Relaxed structures: P6/mmm ZrB2(10-11) on P6/mmm HfB2(10-11)

1 cell of ZrB2(10-11) on 1 of HfB2(10-11), with [1-210] along [1-210]; the film is strained by −1.0% and −1.6% in the plane and +0.4% along its normal. The learned potential PET-MAD placed the film on the substrate, for up to three pairs of terminations. DFT then relaxed up to 6 Å on each side of the interface, with the rest of the substrate held and the rest of the film rigid, and the same atoms of each slab alone.

The interface (24 B, 6 Hf and 6 Zr atoms), relaxed in r2SCAN+rVV10:
36
Lattice="3.1328 0 0 -1.5664 4.4089 0 0 0 38.4" pbc="T T F"
B 0.002 2.275 7.167
Hf 1.567 0.425 7.425
B 1.568 2.902 7.648
B 1.566 4.045 9.177
Hf 0 2.128 9.563
B 1.566 0.213 9.863
B 1.567 1.327 11.313
Hf 1.566 3.816 11.664
B 0 1.883 12.013
B 0 2.996 13.439
Hf 1.566 1.07 13.797
B 1.565 3.554 14.15
B -0.001 0.26 15.582
Hf -0.002 2.742 15.936
B 1.564 0.814 16.29
B 1.564 1.931 17.718
Hf 1.563 4.408 18.079
B -0.004 2.487 18.426
B -0.004 3.598 19.869
Zr 1.561 1.663 20.236
B 1.56 4.143 20.589
B -0.007 0.839 22.049
Zr -0.008 3.318 22.407
B 1.558 1.387 22.769
B 1.557 2.492 24.224
Zr -0.01 0.562 24.583
B -0.01 3.045 24.946
B -0.01 4.146 26.399
Zr 1.556 2.206 26.754
B -0.011 0.282 27.11
B -0.012 1.382 28.584
Zr -0.013 3.865 28.895
B 1.555 1.938 29.286
B 1.556 3.073 30.837
Zr -0.011 1.134 31.078
B -0.009 3.674 31.323

The slab of P6/mmm HfB2(10-11) alone (12 B and 6 Hf atoms), relaxed in r2SCAN+rVV10:
18
Lattice="3.1328 0 0 -1.5664 4.4089 0 0 0 25.6" pbc="T T F"
B 0.002 2.275 7.239
Hf 1.567 0.425 7.497
B 1.568 2.902 7.72
B 1.566 4.045 9.25
Hf 0 2.128 9.636
B 1.566 0.213 9.935
B 1.567 1.327 11.385
Hf 1.566 3.816 11.736
B 0 1.883 12.085
B 0 2.996 13.511
Hf 1.566 1.066 13.875
B 1.567 3.561 14.217
B 0 0.261 15.678
Hf 0.001 2.752 15.984
B 1.567 0.831 16.39
B 1.565 1.986 17.887
Hf 0.002 0.034 18.144
B 0.003 2.625 18.391

The strained slab of P6/mmm ZrB2(10-11) alone (12 B and 6 Zr atoms), relaxed in r2SCAN+rVV10:
18
Lattice="3.1328 0 0 -1.5664 4.4089 0 0 0 25.6" pbc="T T F"
B -0.005 3.42 7.145
Zr 1.563 1.58 7.342
B 1.567 4.034 7.664
B -0.002 0.779 9.151
Zr -0.002 3.261 9.565
B 1.565 1.34 9.869
B 1.565 2.442 11.359
Zr -0.001 0.524 11.71
B -0.001 3 12.077
B -0.001 4.101 13.529
Zr 1.565 2.162 13.885
B -0.001 0.237 14.241
B -0.003 1.337 15.715
Zr -0.003 3.82 16.026
B 1.564 1.893 16.416
B 1.565 3.028 17.968
Zr -0.002 1.089 18.209
B 0 3.63 18.453
